Relaxed surfaces of TiCd2O4 (Pbam)

Miller indices refer to the conventional cell with roughly a = 5.4 Å, b = 9.8 Å, c = 3.1 Å. A slab's termination, or an adsorbate's site, needn't be the most stable one. Unless it was free, the lattice is the bulk crystal's, which may come from another functional.

A (111) slab (16 Cd, 32 O and 8 Ti atoms), relaxed in r2SCAN with the first 28 atoms held:
56
Lattice="6.2675 0 0 1.4958 10.316 0 0 0 24.0867" pbc="T T F"
O 5.034 1.411 9.941
O 1.207 2.87 9.93
O 5.089 8.836 10.147
Cd 6.152 6.591 10.162
Cd 2.786 1.358 10.44
O 3.904 6.387 10.62
Ti 5.662 3.082 10.753
Ti 3.276 8.24 10.753
O 2.648 10.094 10.886
Cd 2.271 4.807 11.066
Cd 6.667 9.89 11.345
O 1.463 7.645 11.359
O 3.849 3.295 11.576
O 6.29 4.754 11.565
O 3.538 0.719 12.522
O 5.979 2.178 12.511
Cd 4.656 5.899 12.742
O 3.593 8.144 12.728
Cd 1.29 0.666 13.02
O 2.408 5.695 13.201
Ti 4.166 2.391 13.334
Ti 1.78 7.549 13.334
O 7.42 9.402 13.467
Cd 0.775 4.115 13.647
O 6.235 6.953 13.939
Cd 5.171 9.198 13.925
O 4.794 4.062 14.146
O 2.353 2.603 14.156
O 6.366 2.382 7.317
O 2.727 3.679 7.644
Cd 1.183 7.518 7.737
O 6.568 9.491 7.733
Cd 4.23 2.125 7.797
O 5.138 7.195 7.773
O 2.673 0.462 8.168
Ti 0.973 3.656 8.26
Ti 4.856 9.018 8.322
Cd 3.795 5.538 8.363
Cd 0.467 0.403 8.547
O 1.398 5.613 8.74
O 2.938 8.376 8.823
O 5.383 4.089 9.138
O 4.445 1.384 14.949
O 2.118 7.413 15.264
O 3.658 10.176 15.347
Cd 3.093 5.07 15.539
Cd 7.528 10.251 15.724
Ti 2.587 1.817 15.827
Ti 6.468 6.771 15.765
O 0.888 5.011 15.918
Cd 5.598 3.348 16.29
Cd 3.873 8.271 16.35
O 6.185 8.594 16.314
O 0.833 1.794 16.442
O 4.756 6.298 16.354
O 3.462 3.091 16.77

A (101) slab (16 Cd, 32 O and 8 Ti atoms), relaxed in r2SCAN with the first 22 atoms held:
56
Lattice="6.2675 0 0 0 9.9641 0 0 0 25.5296" pbc="T T F"
Ti 3.276 0 10.761
Cd 0.4 1.747 10.905
O 3.904 8.14 11.113
O 1.207 4.563 11.357
O 1.463 9.545 11.501
O 5.034 3.158 11.745
Cd 2.271 6.729 11.953
Ti 5.662 4.982 12.097
Cd 2.786 3.235 12.241
O 0.022 6.807 12.448
O 3.593 0.419 12.693
O 3.849 5.401 12.836
O 1.152 1.824 13.081
Cd 4.656 8.217 13.289
Ti 1.78 0 13.433
Cd 5.171 1.747 13.577
O 2.408 8.14 13.784
O 5.979 4.563 14.029
O 6.235 9.545 14.172
O 3.538 3.158 14.417
Cd 0.775 6.729 14.624
Ti 4.166 4.982 14.768
O 0.293 0.455 7.596
O 3.971 1.692 7.696
Cd 1.179 8.503 8.063
Cd 1.867 1.849 8.15
O 5.183 8.195 8.214
Ti 4.841 0.183 8.254
O 0.342 3.334 8.899
O 2.785 4.74 8.929
O 2.955 9.498 8.935
Cd 3.811 6.749 9.133
Cd 4.383 3.285 9.357
O 1.434 6.879 9.507
Ti 1.055 4.909 9.561
O 5.11 0.455 10.096
O 5.413 5.46 10.208
O 2.633 1.856 10.402
Cd 6.111 8.125 10.595
Cd 1.331 3.143 14.934
O 4.809 6.838 15.128
O 2.029 0.478 15.321
O 2.332 5.437 15.434
O 6.008 1.897 16.023
Ti 0.12 9.892 15.969
Cd 3.059 8.267 16.173
Cd 3.631 1.767 16.397
O 4.487 4.516 16.595
O 0.833 8.316 16.631
O 4.657 9.722 16.601
O 2.259 3.213 17.316
Ti 2.601 5.165 17.276
Cd 5.575 6.831 17.379
Cd 6.263 3.521 17.466
O 3.471 6.674 17.834
O 0.882 5.437 17.933

A (010) slab (16 Cd, 32 O and 8 Ti atoms), relaxed in r2SCAN with the first 32 atoms held:
56
Lattice="6.1236 0 0 3.0618 5.4687 0 0 0 34.706" pbc="T T F"
O 3.062 3.454 12.332
O 6.124 3.454 12.332
Cd 4.593 5.174 12.41
Cd 7.655 5.174 12.41
O 1.531 1.514 13.738
O 4.593 1.514 13.738
Ti 3.062 2.734 14.157
Ti 6.124 2.734 14.157
O 4.593 3.955 14.575
O 7.655 3.955 14.575
Cd 1.531 0.295 15.903
Cd 4.593 0.295 15.903
O 3.062 2.015 15.981
O 6.124 2.015 15.981
O 3.062 4.749 17.314
O 6.124 4.749 17.314
Cd 4.593 3.029 17.392
Cd 7.655 3.029 17.392
O 1.531 1.221 18.72
O 4.593 1.221 18.72
Ti 0 0 19.139
Ti 3.062 0 19.139
O 4.593 4.248 19.557
O 7.655 4.248 19.557
Cd 1.531 2.439 20.885
Cd 4.593 2.439 20.885
O 3.062 0.72 20.963
O 6.124 0.72 20.963
O 3.062 3.454 22.296
O 6.124 3.454 22.296
Cd 4.593 5.174 22.374
Cd 7.655 5.174 22.374
O 3.063 4.657 7.377
Cd 3.063 2.672 7.915
O 1.665 1.136 8.638
O 4.462 1.137 8.638
Ti 6.122 0.113 8.865
Ti 6.123 5.337 9.43
O 4.639 4.218 9.571
O 7.612 4.22 9.57
O 6.124 0.743 10.927
Cd 1.496 2.437 10.901
Cd 4.628 2.436 10.903
O 3.062 0.726 11.063
O 1.568 1.533 23.725
O 4.559 1.487 23.671
Ti 5.985 2.683 24.05
Ti 2.906 2.764 24.134
O 4.681 3.944 24.497
O 7.612 3.965 24.552
Cd 4.333 0.261 25.802
O 5.938 1.813 25.973
O 3.176 2.307 26.012
Cd 1.533 1.068 26.731
Cd 4.759 3.501 26.788
O 5.935 5.103 27.388

A (011) slab (16 Cd, 32 O and 8 Ti atoms), relaxed in r2SCAN with the first 22 atoms held:
56
Lattice="5.4687 0 0 0 10.4239 0 0 0 26.0154" pbc="T T F"
Ti 0 8.625 10.813
O 1.514 3.813 10.936
Cd 5.174 5.083 11.326
O 4.749 10.369 11.349
O 2.015 1.22 11.74
Cd 2.439 6.506 11.763
O 4.248 7.775 12.153
Ti 2.734 2.964 12.276
O 1.221 8.576 12.399
O 3.454 4.708 12.812
Cd 3.029 9.845 12.789
Cd 0.295 0.844 13.226
O 0.72 5.982 13.203
O 3.955 2.114 13.616
Ti 0 7.726 13.739
O 1.514 2.914 13.862
Cd 5.174 4.184 14.252
O 4.749 9.47 14.275
O 2.015 0.32 14.667
Cd 2.439 5.607 14.69
O 4.248 6.876 15.08
Ti 2.734 2.064 15.203
O 5.418 0.355 7.138
O 0.712 7.653 7.332
Cd 0.398 2.448 7.437
O 4.243 3.713 8.029
O 1.533 4.484 8.017
Ti 0.1 9.252 7.997
Cd 5.266 5.748 8.28
Cd 2.409 7.32 8.739
O 2.033 1.999 8.881
Ti 2.784 3.811 9.142
O 4.121 8.821 9.132
O 1.193 9.489 9.484
Cd 3.07 0.377 9.816
O 3.465 5.69 9.759
O 0.663 6.93 10.226
Cd 0.342 1.895 10.39
O 3.981 2.965 10.78
O 1.247 7.724 15.236
Cd 3.076 8.794 15.625
O 3.397 3.76 15.79
Cd 0.335 10.313 16.2
O 0.731 5 16.256
O 3.927 1.201 16.531
O 1.386 1.869 16.884
Ti 0.05 6.878 16.873
O 4.768 8.69 17.135
Cd 5.144 3.37 17.276
Cd 2.532 4.941 17.735
Ti 2.835 1.438 18.019
O 4.268 6.206 17.998
O 1.509 6.977 17.986
Cd 3.132 8.241 18.579
O 3.447 3.037 18.684
O 2.684 10.335 18.878
